Relaxed surfaces of SbInSe (Pnma)

Miller indices refer to the conventional cell with roughly a = 16.9 Å, b = 4.2 Å, c = 5.2 Å. A slab's termination, or an adsorbate's site, needn't be the most stable one. Unless it was free, the lattice is the bulk crystal's, which may come from another functional.

A (101) slab (12 In, 12 Sb and 12 Se atoms), relaxed in r2SCAN:
36
Lattice="4.1564 0 0 0 17.7454 0 0 0 30.7608" pbc="T T F"
Se 1.039 12.333 7.048
In 3.117 12.894 8.457
Se 3.117 15.602 8.808
Sb 1.039 9.835 9.568
Sb 3.117 1.783 9.708
In 1.039 16.035 10.36
Sb 3.117 11.339 10.868
In 3.117 4.02 11.361
Sb 1.039 0.89 11.487
Se 1.039 5.487 11.973
In 1.039 8.278 11.954
Se 1.039 14.069 12.136
Se 3.117 8.373 13.68
In 3.117 14.459 13.757
Se 3.117 17.144 13.958
Sb 3.117 3.523 14.507
Sb 1.039 11.176 14.77
In 3.117 6.275 15.222
In 1.039 17.65 15.539
Sb 3.117 12.748 15.991
Sb 1.039 2.656 16.254
Se 1.039 6.781 16.803
In 1.039 9.465 17.003
Se 1.039 15.551 17.081
Se 3.117 9.855 18.625
Se 3.117 0.693 18.788
In 3.117 15.647 18.807
Sb 3.117 5.289 19.274
In 1.039 2.159 19.4
Sb 1.039 12.586 19.892
In 3.117 7.889 20.401
Sb 1.039 4.396 21.053
Sb 3.117 14.09 21.193
Se 1.039 8.323 21.953
In 1.039 11.03 22.304
Se 3.117 11.591 23.713

A (201) slab (12 In, 12 Sb and 12 Se atoms), relaxed in r2SCAN with the first 14 atoms held:
36
Lattice="4.1564 0 0 0 19.9283 0 0 0 27.3172" pbc="T T F"
Sb 3.117 15.003 11.238
Se 1.039 18.189 11.625
Sb 3.117 5.549 12.064
In 3.117 8.371 12.143
Se 3.117 1.624 12.625
In 1.039 11.986 12.987
In 3.117 18.947 13.134
Se 1.039 9.381 13.496
In 1.039 2.634 13.978
Sb 1.039 5.456 14.057
Se 3.117 12.744 14.496
Sb 1.039 15.93 14.883
Sb 3.117 17.754 15.693
Se 1.039 1.012 16.079
Se 1.039 15.282 7.217
Sb 3.117 2.837 7.747
Se 3.117 18.724 8.084
In 1.039 10.072 8.322
In 3.117 16.011 8.527
In 3.117 5.497 8.58
Se 1.039 6.963 9.111
In 1.039 19.633 9.394
Sb 1.039 2.525 9.717
Se 3.117 10.079 10.219
Sb 1.039 13.195 10.473
Sb 3.117 8.545 16.229
In 3.117 11.329 16.682
In 1.039 5.507 17.237
In 1.039 14.851 17.543
In 3.117 1.45 17.669
Se 3.117 4.086 18.012
Se 1.039 12.197 18.072
Sb 1.039 8.127 18.17
Sb 1.039 18.278 18.589
Se 3.117 15.634 18.979
Sb 3.117 19.741 19.94
